Relaxed structures from a DFT study of N on Ge's site at the intrinsic stacking fault on (111) in Ge (Fd-3m)

They can include metastable forms, forms that only their symmetry keeps from distorting, and reference structures, such as a clean host or a free molecule. Many lattices were held, and may come from another functional. Learned potentials proposed many of the starting structures, and made any amorphous part.

A periodic cell with the fault and a point defect at one site (191 Ge and 1 N atoms), relaxed in r2SCAN:
192
Lattice="12.0491 -6.9566 0 0 13.9131 0 0 0 26.2725" pbc="T T T"
Ge 10.044 -3.479 2.45
Ge 0.001 0 2.444
Ge 4.017 -0.001 2.449
Ge 8.034 0 2.437
Ge 2.008 3.478 2.449
Ge 10.042 3.48 2.449
Ge 4.018 6.957 2.438
Ge 8.035 6.956 2.449
Ge 2.01 10.436 2.449
Ge 6.037 -3.484 2.454
Ge 6.016 3.473 2.453
Ge 0.001 6.969 2.454
Ge 8.046 -4.645 3.289
Ge 2.007 -1.157 3.271
Ge 6.029 -1.161 3.262
Ge 10.042 -1.156 3.262
Ge 0.002 2.316 3.272
Ge 4.005 2.312 3.289
Ge 8.031 2.317 3.262
Ge 2.01 5.8 3.262
Ge 6.023 5.796 3.262
Ge 10.045 5.799 3.272
Ge 0.001 9.29 3.289
Ge 4.02 9.274 3.262
Ge 2.006 -1.158 5.737
Ge 6.029 -1.163 5.722
Ge 10.042 -1.155 5.722
Ge 0.001 2.314 5.738
Ge 8.029 2.316 5.722
Ge 2.008 5.801 5.722
Ge 6.022 5.793 5.722
Ge 10.045 5.799 5.738
Ge 4.022 9.273 5.722
Ge 8.054 -4.65 5.761
Ge 3.996 2.306 5.761
Ge 0.001 9.299 5.761
Ge 4.02 -2.321 6.536
Ge 8.038 -2.319 6.547
Ge 6.023 1.154 6.546
Ge 10.039 1.163 6.546
Ge 0.001 4.64 6.536
Ge 4.012 4.637 6.546
Ge 8.031 4.635 6.536
Ge 2.011 8.119 6.546
Ge 6.028 8.111 6.546
Ge 10.073 -5.816 6.603
Ge 1.977 1.14 6.603
Ge 0.001 11.63 6.603
Ge 8.034 -2.317 9.002
Ge 6.025 1.156 9.002
Ge 10.038 1.159 9.002
Ge -0.001 4.638 8.99
Ge 4.014 4.638 9.002
Ge 8.032 4.636 8.99
Ge 2.011 8.114 9.002
Ge 6.023 8.112 9.002
Ge 4.017 11.592 8.99
Ge 10.076 -5.818 9.09
Ge 1.972 1.137 9.09
Ge 0 11.633 9.09
Ge 6.026 -3.48 9.814
Ge 10.045 -3.474 9.822
Ge 4.018 -0.009 9.822
Ge 8.032 -0.001 9.827
Ge 2.002 3.482 9.822
Ge 6.023 3.477 9.813
Ge 10.034 3.479 9.822
Ge 8.031 6.948 9.822
Ge 0 6.957 9.813
Ge 4.016 6.955 9.827
Ge 2.015 10.435 9.822
Ge -0.001 13.911 10.14
Ge 10.104 -3.552 12.288
Ge 3.92 -0.021 12.287
Ge 8.032 -0.001 12.302
Ge 1.943 3.404 12.287
Ge 6.008 3.468 12.285
Ge 10.07 3.568 12.287
Ge 8.126 6.936 12.288
Ge 0 6.973 12.286
Ge 4.016 6.955 12.302
N 12.046 6.955 12.309
Ge 6.04 10.425 12.286
Ge 1.977 10.525 12.287
Ge 1.74 1.003 13.013
Ge 10.306 7.961 13.014
Ge -0.001 11.901 13.013
Ge 8.073 -2.364 13.113
Ge 5.964 1.146 13.113
Ge 10.059 1.215 13.113
Ge 3.974 4.591 13.113
Ge 8.017 4.628 13.114
Ge -0.001 4.653 13.114
Ge 6.082 8.102 13.114
Ge 1.989 8.172 13.113
Ge 4.03 11.584 13.114
Ge 1.952 1.126 15.527
Ge 10.095 8.083 15.527
Ge 0 11.657 15.526
Ge 4.025 -2.324 15.585
Ge 8.042 -2.33 15.585
Ge 6.01 1.156 15.585
Ge 10.045 1.172 15.585
Ge 0 4.646 15.585
Ge 4.006 4.626 15.585
Ge 8.024 4.632 15.585
Ge 2.004 8.129 15.585
Ge 6.038 8.113 15.585
Ge 6.031 -3.483 16.41
Ge 10.053 -3.503 16.379
Ge 3.99 0.001 16.379
Ge 8.032 0 16.396
Ge 1.996 3.453 16.379
Ge 6.018 3.474 16.409
Ge 10.055 3.5 16.379
Ge 0 6.963 16.41
Ge 4.016 6.956 16.397
Ge 8.059 6.957 16.38
Ge 1.994 10.457 16.379
Ge -0.001 13.912 16.478
Ge 10.045 -3.492 18.849
Ge 4.002 0.004 18.848
Ge 2.004 3.464 18.848
Ge 10.052 3.489 18.848
Ge 8.047 6.96 18.849
Ge 1.998 10.446 18.848
Ge 6.026 -3.479 18.866
Ge 0 0 18.921
Ge 8.033 0 18.857
Ge 6.024 3.478 18.866
Ge 0 6.958 18.866
Ge 4.017 6.957 18.858
Ge 8.036 -4.639 19.682
Ge 2.013 -1.162 19.702
Ge 6.018 -1.155 19.673
Ge 10.041 -1.167 19.673
Ge 0 2.324 19.703
Ge 4.014 2.317 19.681
Ge 8.041 2.323 19.673
Ge 2.009 5.789 19.673
Ge 6.032 5.801 19.673
Ge 10.037 5.794 19.703
Ge 0.001 9.279 19.682
Ge 4.01 9.279 19.673
Ge 8.035 -4.638 22.145
Ge 6.023 -1.157 22.14
Ge 10.042 -1.162 22.14
Ge 4.016 2.319 22.144
Ge 8.037 2.322 22.139
Ge 2.009 5.794 22.14
Ge 6.029 5.8 22.14
Ge 0.001 9.278 22.145
Ge 4.014 9.278 22.14
Ge 2.014 -1.161 22.161
Ge 0.001 2.324 22.162
Ge 10.038 5.795 22.162
Ge 10.041 -5.796 22.975
Ge 4.022 -2.321 22.978
Ge 8.032 -2.318 22.964
Ge 2.011 1.161 22.974
Ge 6.027 1.161 22.963
Ge 10.042 1.159 22.963
Ge 0.001 4.643 22.978
Ge 4.019 4.639 22.963
Ge 8.03 4.636 22.977
Ge 2.009 8.115 22.964
Ge 6.025 8.118 22.964
Ge 0.001 11.593 22.974
Ge 10.042 -5.796 25.436
Ge 4.023 -2.321 25.441
Ge 8.035 -2.319 25.429
Ge 2.011 1.161 25.435
Ge 6.026 1.16 25.428
Ge 10.042 1.161 25.428
Ge 0.001 4.644 25.442
Ge 4.017 4.638 25.428
Ge 8.029 4.636 25.441
Ge 2.009 8.117 25.428
Ge 6.027 8.116 25.429
Ge 0.002 11.594 25.436
Ge 8.034 0.001 26.249
Ge 4.018 6.957 26.249
Ge 6.033 -3.482 26.261
Ge 10.042 -3.477 26.258
Ge 0.002 0 26.255
Ge 4.019 0.001 26.257
Ge 2.01 3.48 26.257
Ge 6.019 3.475 26.26
Ge 10.042 3.478 26.257
Ge 0.001 6.965 26.261
Ge 8.034 6.957 26.258
Ge 2.01 10.435 26.258

A periodic cell with the fault and a point defect at one site (191 Ge and 1 N atoms), relaxed in r2SCAN:
192
Lattice="12.0491 -6.9566 0 0 13.9131 0 0 0 26.2725" pbc="T T T"
Ge 10.04 -3.477 2.449
Ge -0.001 0 2.439
Ge 4.017 -0.001 2.449
Ge 8.032 0 2.444
Ge 2.008 3.479 2.449
Ge 10.039 3.477 2.449
Ge 4.016 6.956 2.444
Ge 8.031 6.955 2.449
Ge 2.009 10.433 2.449
Ge 6.039 -3.487 2.463
Ge 6.009 3.469 2.463
Ge -0.001 6.973 2.463
Ge 8.052 -4.65 3.301
Ge 2.007 -1.16 3.26
Ge 6.027 -1.163 3.268
Ge 10.041 -1.155 3.268
Ge -0.001 2.318 3.26
Ge 3.996 2.307 3.301
Ge 8.027 2.317 3.268
Ge 2.006 5.801 3.268
Ge 6.02 5.794 3.268
Ge 10.04 5.797 3.26
Ge -0.001 9.298 3.301
Ge 4.02 9.273 3.268
Ge 2.005 -1.158 5.718
Ge 6.028 -1.166 5.728
Ge 10.043 -1.154 5.728
Ge 0 2.315 5.718
Ge 8.026 2.318 5.728
Ge 2.005 5.802 5.728
Ge 6.02 5.791 5.728
Ge 10.043 5.798 5.719
Ge 4.023 9.274 5.728
Ge 8.067 -4.659 5.78
Ge 3.981 2.298 5.78
Ge -0.001 9.315 5.78
Ge 4.015 -2.319 6.54
Ge -0.001 4.635 6.54
Ge 8.033 4.638 6.54
Ge 10.098 -5.831 6.612
Ge 8.042 -2.325 6.551
Ge 1.95 1.125 6.613
Ge 6.015 1.153 6.551
Ge 10.04 1.169 6.551
Ge 4.007 4.632 6.551
Ge 2.008 8.126 6.551
Ge 6.033 8.11 6.551
Ge 0 11.66 6.612
Ge 8.074 -2.358 9.004
Ge 4.028 -2.326 8.995
Ge 5.97 1.143 9.004
Ge 10.054 1.214 9.004
Ge 3.976 4.598 9.004
Ge 8.022 4.63 8.995
Ge 0 4.65 8.995
Ge 6.079 8.099 9.004
Ge 1.995 8.17 9.004
Ge 10.307 -5.951 9.105
Ge 1.742 1.005 9.105
Ge 0.001 11.9 9.105
Ge 10.104 -3.551 9.823
Ge 6.04 -3.487 9.818
N 0.001 0 9.802
Ge 3.923 -0.02 9.823
Ge 8.033 -0.001 9.819
Ge 1.945 3.406 9.823
Ge 6.01 3.469 9.818
Ge 10.072 3.568 9.823
Ge 8.127 6.937 9.823
Ge 0 6.973 9.818
Ge 4.017 6.956 9.82
Ge 1.978 10.525 9.823
Ge 0.001 0 11.985
Ge 6.026 -3.479 12.292
Ge 10.047 -3.473 12.289
Ge 4.02 -0.008 12.289
Ge 8.034 0 12.293
Ge 2.004 3.484 12.289
Ge 6.026 3.478 12.291
Ge 10.034 3.479 12.289
Ge 8.031 6.949 12.289
Ge 0.001 6.956 12.291
Ge 4.017 6.956 12.294
Ge 2.017 10.436 12.289
Ge 10.076 -5.817 13.027
Ge 1.976 1.14 13.027
Ge 0.001 11.633 13.027
Ge 4.019 -2.32 13.122
Ge 8.034 -2.32 13.113
Ge 6.025 1.16 13.113
Ge 10.042 1.159 13.113
Ge 0.001 4.64 13.122
Ge 4.017 4.637 13.113
Ge 8.032 4.636 13.122
Ge 2.008 8.116 13.113
Ge 6.026 8.116 13.113
Ge 10.07 -5.813 15.534
Ge 1.982 1.144 15.534
Ge 0.001 11.626 15.534
Ge 4.022 -2.321 15.593
Ge 8.038 -2.321 15.588
Ge 6.022 1.157 15.588
Ge 10.042 1.164 15.588
Ge 0.002 4.643 15.593
Ge 4.014 4.636 15.588
Ge 8.03 4.635 15.593
Ge 2.01 8.121 15.588
Ge 6.03 8.114 15.588
Ge 6.03 -3.481 16.414
Ge 10.047 -3.493 16.391
Ge 0.002 0 16.414
Ge 4.003 0.004 16.391
Ge 8.034 0 16.412
Ge 2.005 3.463 16.391
Ge 6.022 3.476 16.413
Ge 10.053 3.49 16.391
Ge 0.001 6.962 16.413
Ge 4.018 6.957 16.412
Ge 8.049 6.961 16.391
Ge 1.999 10.446 16.391
Ge 6.026 -3.478 18.871
Ge 10.042 -3.487 18.856
Ge 0.001 0 18.875
Ge 4.01 0.005 18.857
Ge 8.034 0.001 18.87
Ge 2.009 3.47 18.857
Ge 6.025 3.479 18.871
Ge 10.05 3.483 18.857
Ge 0.001 6.957 18.871
Ge 4.017 6.957 18.87
Ge 8.042 6.961 18.857
Ge 2.002 10.44 18.857
Ge 8.035 -4.638 19.689
Ge 2.01 -1.159 19.691
Ge 6.02 -1.156 19.683
Ge 10.042 -1.165 19.683
Ge 0.001 2.32 19.69
Ge 4.016 2.319 19.689
Ge 8.039 2.323 19.683
Ge 2.009 5.792 19.683
Ge 6.031 5.801 19.683
Ge 10.041 5.797 19.691
Ge 0.001 9.277 19.689
Ge 4.012 9.279 19.683
Ge 6.022 -1.158 22.148
Ge 10.042 -1.162 22.148
Ge 8.036 2.321 22.148
Ge 2.008 5.794 22.148
Ge 6.028 5.799 22.148
Ge 4.014 9.278 22.148
Ge 8.033 -4.638 22.15
Ge 2.01 -1.16 22.154
Ge 0 2.321 22.154
Ge 4.016 2.319 22.15
Ge 10.04 5.796 22.155
Ge 0 9.276 22.151
Ge 10.041 -5.797 22.974
Ge 4.019 -2.32 22.979
Ge 8.032 -2.318 22.97
Ge 2.009 1.16 22.974
Ge 6.026 1.161 22.97
Ge 10.042 1.158 22.97
Ge 0 4.64 22.979
Ge 4.018 4.639 22.97
Ge 8.031 4.637 22.979
Ge 2.008 8.115 22.97
Ge 6.024 8.117 22.97
Ge 0 11.594 22.974
Ge 10.04 -5.797 25.435
Ge 4.02 -2.321 25.445
Ge 8.032 -2.319 25.433
Ge 2.009 1.16 25.435
Ge 6.025 1.16 25.433
Ge 10.041 1.159 25.433
Ge 0 4.642 25.445
Ge 4.017 4.638 25.433
Ge 8.028 4.635 25.445
Ge 2.008 8.115 25.433
Ge 6.024 8.116 25.433
Ge 0 11.593 25.435
Ge 6.032 -3.483 26.268
Ge 10.039 -3.478 26.259
Ge 0 0 26.252
Ge 4.018 0.001 26.259
Ge 8.032 0 26.255
Ge 2.01 3.479 26.259
Ge 6.017 3.474 26.268
Ge 10.041 3.476 26.259
Ge 0 6.965 26.268
Ge 4.016 6.956 26.255
Ge 8.031 6.957 26.259
Ge 2.008 10.433 26.259

A periodic cell with the fault and a point defect at one site (191 Ge and 1 N atoms), relaxed in r2SCAN:
192
Lattice="12.0491 -6.9566 0 0 13.9131 0 0 0 26.2725" pbc="T T T"
Ge 10.052 -3.485 0.01
Ge 6.011 3.472 0.012
Ge 2.007 10.449 0.011
Ge 6.026 -3.478 2.445
Ge 8.033 -0.002 2.445
Ge 10.038 3.479 2.445
Ge 0.001 6.959 2.445
Ge 4.014 6.959 2.445
Ge 8.031 6.955 2.445
Ge 10.061 -3.49 2.482
Ge 0.003 0.002 2.456
Ge 4.012 0.003 2.456
Ge 2.007 3.474 2.456
Ge 6.003 3.467 2.483
Ge 2.007 10.46 2.482
Ge 6.023 -1.159 3.264
Ge 10.043 -1.159 3.268
Ge 2.007 -1.121 3.322
Ge 0.032 2.3 3.322
Ge 3.983 2.3 3.323
Ge 8.031 2.316 3.268
Ge 12.047 2.322 3.268
Ge 2.007 5.796 3.264
Ge 6.021 5.798 3.268
Ge 10.041 5.798 3.264
Ge 4.017 9.278 3.267
Ge 8.033 9.273 3.267
Ge 8.029 -4.637 5.725
Ge 6.018 -1.156 5.722
Ge 10.038 -1.157 5.725
Ge 8.036 2.32 5.726
Ge 12.048 2.315 5.725
Ge 2.008 5.79 5.722
Ge 6.027 5.8 5.726
Ge 10.047 5.801 5.722
Ge 4.017 9.272 5.725
Ge 2.008 -1.114 5.812
Ge 0.039 2.296 5.812
Ge 3.976 2.296 5.812
Ge 10.039 -5.793 6.541
Ge 8.026 -2.316 6.534
Ge 12.044 -2.32 6.541
Ge 6.026 1.164 6.541
Ge 10.041 1.159 6.548
Ge 4.021 4.636 6.541
Ge 8.039 4.641 6.534
Ge 2.008 8.109 6.534
Ge 6.024 8.116 6.548
Ge 0.003 11.591 6.541
Ge 4.013 11.591 6.541
Ge 2.008 1.159 6.872
Ge 10.131 -5.785 8.989
Ge 8.019 -2.311 8.987
Ge 3.962 -2.247 8.989
N 2.009 1.159 8.998
Ge 5.935 1.171 8.989
Ge 10.041 1.159 9.004
Ge 0.035 4.554 8.989
Ge 3.982 4.553 8.989
Ge 8.047 4.646 8.988
Ge 2.009 8.1 8.987
Ge 6.025 8.116 9.004
Ge 0.056 11.666 8.989
Ge 0.26 0.149 9.712
Ge 3.758 0.149 9.713
Ge 2.009 3.179 9.712
Ge 10.031 -3.472 9.804
Ge 5.989 -3.437 9.813
Ge 7.979 0.01 9.814
Ge 6.036 3.484 9.804
Ge 10.078 3.52 9.813
Ge 0.019 6.904 9.814
Ge 3.998 6.904 9.813
Ge 8.088 6.967 9.813
Ge 2.009 10.422 9.804
Ge 0.055 0.031 12.224
Ge 3.964 0.031 12.224
Ge 2.009 3.416 12.224
Ge 6.018 -3.469 12.284
Ge 10.035 -3.475 12.277
Ge 8.022 0.001 12.284
Ge 6.032 3.482 12.278
Ge 10.05 3.488 12.284
Ge 0.006 6.945 12.284
Ge 4.013 6.945 12.284
Ge 8.046 6.958 12.284
Ge 2.009 10.427 12.277
Ge 10.068 -5.799 13.078
Ge 4.006 -2.296 13.078
Ge 8.03 -2.317 13.111
Ge 6 1.157 13.079
Ge 10.042 1.159 13.1
Ge 0.016 4.616 13.078
Ge 4.003 4.616 13.078
Ge 8.038 4.64 13.111
Ge 2.009 8.111 13.111
Ge 6.026 8.116 13.1
Ge 0.012 11.618 13.078
Ge 2.01 1.159 13.177
Ge 10.055 -5.8 15.567
Ge 4.014 -2.306 15.566
Ge 8.036 -2.32 15.586
Ge 2.01 1.159 15.637
Ge 6.013 1.156 15.567
Ge 10.042 1.16 15.58
Ge 0.01 4.629 15.566
Ge 4.009 4.629 15.566
Ge 8.032 4.637 15.586
Ge 2.01 8.118 15.586
Ge 6.026 8.116 15.58
Ge 0.005 11.607 15.567
Ge 6.021 -3.475 16.399
Ge 10.049 -3.482 16.399
Ge 4.022 -0.003 16.426
Ge 8.028 0.003 16.4
Ge 2.01 3.484 16.426
Ge 6.02 3.475 16.398
Ge 10.047 3.482 16.4
Ge 0.002 6.951 16.399
Ge 4.017 6.95 16.4
Ge 8.04 6.959 16.4
Ge 12.046 6.954 16.426
Ge 2.01 10.442 16.399
Ge 6.023 -3.476 18.863
Ge 10.044 -3.479 18.862
Ge 4.022 -0.002 18.883
Ge 8.031 0.002 18.864
Ge 2.009 3.484 18.883
Ge 6.023 3.478 18.862
Ge 10.045 3.48 18.864
Ge 0.001 6.954 18.863
Ge 4.017 6.954 18.864
Ge 8.036 6.959 18.864
Ge 12.046 6.954 18.883
Ge 2.009 10.437 18.862
Ge 8.033 -4.636 19.685
Ge 2.009 -1.161 19.694
Ge 6.03 -1.162 19.699
Ge 10.04 -1.159 19.685
Ge -0.001 2.321 19.694
Ge 4.018 2.32 19.694
Ge 8.034 2.321 19.685
Ge 2.009 5.803 19.699
Ge 6.027 5.797 19.685
Ge 10.037 5.795 19.699
Ge 0.002 9.275 19.685
Ge 4.016 9.275 19.685
Ge 8.033 -4.637 22.15
Ge 10.041 -1.159 22.15
Ge 6.024 5.797 22.15
Ge 0 9.276 22.15
Ge 4.016 9.276 22.15
Ge 2.008 -1.16 22.156
Ge 6.029 -1.162 22.163
Ge -0.001 2.32 22.156
Ge 4.017 2.32 22.156
Ge 8.032 2.32 22.15
Ge 2.008 5.803 22.163
Ge 10.036 5.795 22.163
Ge 10.04 -5.796 22.978
Ge 4.016 -2.319 22.979
Ge 8.039 -2.322 22.983
Ge 2.008 1.16 22.975
Ge 6.025 1.16 22.979
Ge 10.04 1.16 22.971
Ge -0.001 4.638 22.979
Ge 4.017 4.639 22.979
Ge 8.026 4.634 22.984
Ge 2.008 8.124 22.983
Ge 6.024 8.116 22.971
Ge 0 11.594 22.979
Ge 10.041 -5.797 25.442
Ge 4.015 -2.317 25.442
Ge 8.041 -2.324 25.448
Ge 2.007 1.16 25.437
Ge 6.023 1.16 25.443
Ge 10.04 1.16 25.434
Ge 0 4.637 25.442
Ge 4.015 4.637 25.443
Ge 8.022 4.633 25.449
Ge 2.007 8.128 25.448
Ge 6.024 8.116 25.433
Ge -0.001 11.596 25.442
Ge 6.025 -3.478 26.257
Ge 0.002 0.002 26.263
Ge 4.013 0.002 26.264
Ge 8.033 -0.001 26.258
Ge 2.007 3.476 26.264
Ge 10.038 3.478 26.258
Ge -0.001 6.959 26.257
Ge 4.015 6.959 26.258
Ge 8.03 6.956 26.258

A periodic cell with the fault and a point defect at one site (191 Ge and 1 N atoms), relaxed in r2SCAN:
192
Lattice="12.0491 -6.9566 0 0 13.9131 0 0 0 26.2725" pbc="T T T"
Ge 0 0.002 0.306
Ge 10.075 -3.559 2.433
Ge 6.012 -3.469 2.437
N 0.001 0.002 2.439
Ge 3.927 0.014 2.433
Ge 8.033 0.002 2.44
Ge 1.974 3.397 2.433
Ge 6.037 3.487 2.437
Ge 10.096 3.552 2.432
Ge 0 6.945 2.437
Ge 4.017 6.959 2.44
Ge 8.122 6.97 2.432
Ge 1.953 10.508 2.432
Ge 1.75 -1.009 3.149
Ge 0 2.023 3.149
Ge 10.299 5.948 3.149
Ge 8.025 -4.632 3.251
Ge 10.055 -1.208 3.253
Ge 5.974 -1.145 3.253
Ge 4.023 2.325 3.251
Ge 8.07 2.358 3.253
Ge 1.994 5.749 3.253
Ge 6.075 5.811 3.253
Ge 0 9.269 3.251
Ge 3.979 9.315 3.253
Ge 1.951 -1.125 5.643
Ge 0 2.255 5.643
Ge 10.097 5.831 5.642
Ge 8.035 -4.638 5.711
Ge 6.016 -1.154 5.707
Ge 10.041 -1.167 5.707
Ge 4.014 2.319 5.711
Ge 8.04 2.325 5.707
Ge 2.008 5.79 5.707
Ge 6.032 5.803 5.707
Ge 0 9.28 5.711
Ge 4.009 9.282 5.707
Ge 10.044 -5.797 6.535
Ge 3.982 -2.298 6.478
Ge 8.027 -2.319 6.527
Ge 2.005 1.159 6.535
Ge 6.026 1.166 6.527
Ge 10.044 1.157 6.527
Ge 0 4.6 6.478
Ge 4.021 4.638 6.527
Ge 8.067 4.659 6.478
Ge 2.004 8.114 6.527
Ge 6.023 8.122 6.527
Ge 0 11.6 6.535
Ge 10.041 -5.797 8.992
Ge 3.996 -2.306 8.955
Ge 8.029 -2.318 8.985
Ge 2.008 1.16 8.992
Ge 6.027 1.163 8.985
Ge 10.042 1.156 8.985
Ge 0 4.614 8.955
Ge 4.021 4.639 8.985
Ge 8.053 4.65 8.955
Ge 2.006 8.113 8.985
Ge 6.022 8.12 8.985
Ge 0 11.596 8.992
Ge 6.01 -3.469 9.793
Ge 10.039 -3.478 9.809
Ge 0 0.001 9.816
Ge 4.016 0.002 9.809
Ge 8.033 0.001 9.811
Ge 2.01 3.478 9.809
Ge 6.039 3.487 9.793
Ge 10.042 3.478 9.809
Ge 0 6.94 9.793
Ge 4.016 6.957 9.811
Ge 8.032 6.959 9.809
Ge 2.007 10.434 9.809
Ge 6.019 -3.475 12.278
Ge 10.041 -3.477 12.289
Ge 0 0 12.294
Ge 4.017 -0.001 12.289
Ge 8.033 0 12.289
Ge 2.008 3.479 12.289
Ge 6.03 3.482 12.278
Ge 10.04 3.478 12.289
Ge 0 6.95 12.278
Ge 4.016 6.957 12.289
Ge 8.032 6.956 12.289
Ge 2.009 10.435 12.289
Ge 10.04 -5.796 13.118
Ge 4.016 -2.319 13.122
Ge 8.03 -2.32 13.113
Ge 2.009 1.16 13.118
Ge 6.025 1.163 13.113
Ge 10.044 1.157 13.113
Ge 0 4.637 13.122
Ge 4.02 4.636 13.113
Ge 8.033 4.638 13.122
Ge 2.005 8.114 13.113
Ge 6.024 8.119 13.113
Ge 0 11.593 13.117
Ge 10.041 -5.797 15.597
Ge 4.018 -2.32 15.603
Ge 8.032 -2.32 15.594
Ge 2.008 1.16 15.597
Ge 6.024 1.161 15.594
Ge 10.043 1.159 15.594
Ge 0 4.64 15.603
Ge 4.018 4.637 15.594
Ge 8.031 4.637 15.603
Ge 2.007 8.116 15.594
Ge 6.025 8.118 15.594
Ge 0 11.594 15.596
Ge 6.028 -3.48 16.429
Ge 10.04 -3.479 16.423
Ge 0 0 16.421
Ge 4.016 0.001 16.423
Ge 8.033 0 16.416
Ge 2.01 3.478 16.423
Ge 6.021 3.476 16.429
Ge 10.042 3.478 16.423
Ge 0 6.961 16.429
Ge 4.016 6.957 16.416
Ge 8.033 6.958 16.423
Ge 2.007 10.434 16.423
Ge 6.033 -3.482 18.892
Ge 10.042 -3.479 18.884
Ge 0 0.001 18.881
Ge 4.015 0.001 18.884
Ge 8.033 0.001 18.876
Ge 2.008 3.478 18.884
Ge 6.017 3.474 18.891
Ge 10.042 3.48 18.884
Ge 0 6.966 18.891
Ge 4.017 6.957 18.876
Ge 8.035 6.957 18.884
Ge 2.007 10.437 18.884
Ge 8.044 -4.644 19.723
Ge 2.006 -1.158 19.706
Ge 6.025 -1.159 19.7
Ge 10.041 -1.158 19.699
Ge 0 2.317 19.706
Ge 4.005 2.313 19.723
Ge 8.032 2.319 19.699
Ge 2.008 5.799 19.699
Ge 6.024 5.797 19.699
Ge 10.043 5.799 19.706
Ge 0 9.289 19.723
Ge 4.017 9.275 19.7
Ge 8.053 -4.648 22.195
Ge 2.004 -1.156 22.17
Ge 6.025 -1.161 22.16
Ge 10.043 -1.157 22.16
Ge 0 2.316 22.17
Ge 3.996 2.308 22.195
Ge 8.031 2.32 22.16
Ge 2.007 5.8 22.159
Ge 6.024 5.796 22.16
Ge 10.045 5.801 22.17
Ge 0 9.3 22.195
Ge 4.018 9.277 22.16
Ge 10.073 -5.814 23.035
Ge 4.015 -2.317 22.98
Ge 8.035 -2.318 22.981
Ge 1.976 1.142 23.035
Ge 6.023 1.158 22.981
Ge 10.04 1.163 22.981
Ge 0 4.638 22.98
Ge 4.014 4.639 22.981
Ge 8.034 4.639 22.98
Ge 2.009 8.119 22.981
Ge 6.026 8.115 22.981
Ge 0 11.632 23.035
Ge 4.01 -2.314 25.438
Ge 8.029 -2.316 25.438
Ge 6.028 1.163 25.438
Ge 10.041 1.157 25.438
Ge 0 4.633 25.438
Ge 4.02 4.641 25.438
Ge 8.039 4.643 25.438
Ge 2.008 8.114 25.438
Ge 6.021 8.12 25.438
Ge 10.08 -5.818 25.524
Ge 1.969 1.139 25.523
Ge 0 11.641 25.523
Ge 6.019 -3.474 26.252
Ge 10.036 -3.478 26.256
Ge 4.018 0.007 26.256
Ge 8.033 0.001 26.257
Ge 2.014 3.479 26.256
Ge 6.03 3.482 26.252
Ge 10.045 3.476 26.255
Ge 0 6.952 26.252
Ge 4.016 6.958 26.257
Ge 8.031 6.963 26.256
Ge 2.004 10.433 26.255
